Relaxed crystal structures

ThZn4 (I4/mmm), relaxed in PBE:
{"group": "I4/mmm", "cell": {"a": 4.288, "c": 10.29}, "sites": [["Th", "2a", 0, 0, 0], ["Zn", "4d", 0, 0.5, 0.25], ["Zn", "4e", 0, 0, 0.3821]]}

ThAu2Si2 (I4/mmm), relaxed in PBE:
{"group": "I4/mmm", "cell": {"a": 4.37, "c": 10.156}, "sites": [["Th", "2a", 0, 0, 0], ["Au", "4d", 0, 0.5, 0.25], ["Si", "4e", 0, 0, 0.3858]]}

BaZn2As2 (I4/mmm), relaxed in PBE:
{"group": "I4/mmm", "cell": {"a": 4.152, "c": 13.612}, "sites": [["Ba", "2a", 0, 0, 0], ["Zn", "4d", 0, 0.5, 0.25], ["As", "4e", 0, 0, 0.364]]}

Li2BaTe2 (I4/mmm), relaxed in PBE:
{"group": "I4/mmm", "cell": {"a": 4.429, "c": 14.66}, "sites": [["Ba", "2a", 0, 0, 0], ["Li", "4d", 0, 0.5, 0.25], ["Te", "4e", 0, 0, 0.3659]]}

Li2RaTe2 (I4/mmm), relaxed in PBE:
{"group": "I4/mmm", "cell": {"a": 4.504, "c": 14.748}, "sites": [["Ra", "2a", 0, 0, 0], ["Li", "4d", 0, 0.5, 0.25], ["Te", "4e", 0, 0, 0.3631]]}

RaTe (Fm-3m), relaxed in PBE:
{"group": "Fm-3m", "cell": {"a": 7.267}, "sites": [["Ra", "4a", 0, 0, 0], ["Te", "4b", 0.5, 0.5, 0.5]]}

KLi2Te2 (I4/mmm), relaxed in PBE:
{"group": "I4/mmm", "cell": {"a": 4.744, "c": 12.673}, "sites": [["K", "2a", 0, 0, 0], ["Li", "4d", 0, 0.5, 0.25], ["Te", "4e", 0, 0, 0.3663]]}

Li2BaAs2 (I4/mmm), relaxed in PBE:
{"group": "I4/mmm", "cell": {"a": 4.554, "c": 10.727}, "sites": [["Ba", "2a", 0, 0, 0], ["Li", "4d", 0, 0.5, 0.25], ["As", "4e", 0, 0, 0.3807]]}

BaMg2As2 (I4/mmm), relaxed in PBE:
{"group": "I4/mmm", "cell": {"a": 4.353, "c": 13.797}, "sites": [["Ba", "2a", 0, 0, 0], ["Mg", "4d", 0, 0.5, 0.25], ["As", "4e", 0, 0, 0.3651]]}

Li2SrAs2 (I4/mmm), relaxed in PBE:
{"group": "I4/mmm", "cell": {"a": 4.363, "c": 10.896}, "sites": [["Sr", "2a", 0, 0, 0], ["Li", "4d", 0, 0.5, 0.25], ["As", "4e", 0, 0, 0.3829]]}

Li2LaAs2 (I4/mmm), relaxed in PBE:
{"group": "I4/mmm", "cell": {"a": 4.18, "c": 11.409}, "sites": [["La", "2a", 0, 0, 0], ["Li", "4d", 0, 0.5, 0.25], ["As", "4e", 0, 0, 0.3823]]}

Li4Ba3As4 (Immm), relaxed in PBE:
{"group": "Immm", "cell": {"a": 15.742, "b": 7.231, "c": 4.728}, "sites": [["Ba", "2d", 0.5, 0, 0.5], ["Ba", "4e", 0.1312, 0, 0], ["Li", "8n", 0.3225, 0.1944, 0], ["As", "4f", 0.213, 0.5, 0], ["As", "4h", 0, 0.1737, 0.5]]}
